Relaxed structures: Sc3As2Te

In Sc3As2Te, every Te atom was replaced by S or Se. Each began in the structure of Sc3As2Te, and the atoms and the lattice relaxed within its symmetry.

Sc3As2Te (P63/mmc), relaxed in PBEsol (VASP):
{"group": "P6_3/mmc", "cell": {"a": 3.912, "c": 19.291}, "sites": [["As", "4f", "1/3", "2/3", 0.5793], ["Sc", "2a", 0, 0, 0], ["Sc", "4f", "1/3", "2/3", 0.1516], ["Te", "2b", 0, 0, 0.25]]}

Sc3As2S (P63/mmc), relaxed in PBEsol (VASP):
{"group": "P6_3/mmc", "cell": {"a": 3.765, "c": 18.767}, "sites": [["As", "4f", "1/3", "2/3", 0.5841], ["S", "2b", 0, 0, 0.25], ["Sc", "2a", 0, 0, 0], ["Sc", "4f", "1/3", "2/3", 0.1633]]}

Sc3As2Se (P63/mmc), relaxed in PBEsol (VASP):
{"group": "P6_3/mmc", "cell": {"a": 3.825, "c": 18.916}, "sites": [["As", "4f", "1/3", "2/3", 0.5823], ["Sc", "2a", 0, 0, 0], ["Sc", "4f", "1/3", "2/3", 0.1588], ["Se", "2b", 0, 0, 0.25]]}

Sc3As2Se (P63/mmc), held on the lattice of Sc3As2Te, relaxed in r2SCAN (VASP):
{"group": "P6_3/mmc", "cell": {"a": 3.959, "c": 19.553}, "sites": [["As", "4f", "1/3", "2/3", 0.5827], ["Sc", "2a", 0, 0, 0], ["Sc", "4f", "1/3", "2/3", 0.1576], ["Se", "2b", 0, 0, 0.25]]}

Sc3As2Se (P63/mmc), held on the lattice of Sc3As2Te, relaxed in PBEsol (VASP):
{"group": "P6_3/mmc", "cell": {"a": 3.912, "c": 19.291}, "sites": [["As", "4f", "1/3", "2/3", 0.5824], ["Sc", "2a", 0, 0, 0], ["Sc", "4f", "1/3", "2/3", 0.1581], ["Se", "2b", 0, 0, 0.25]]}
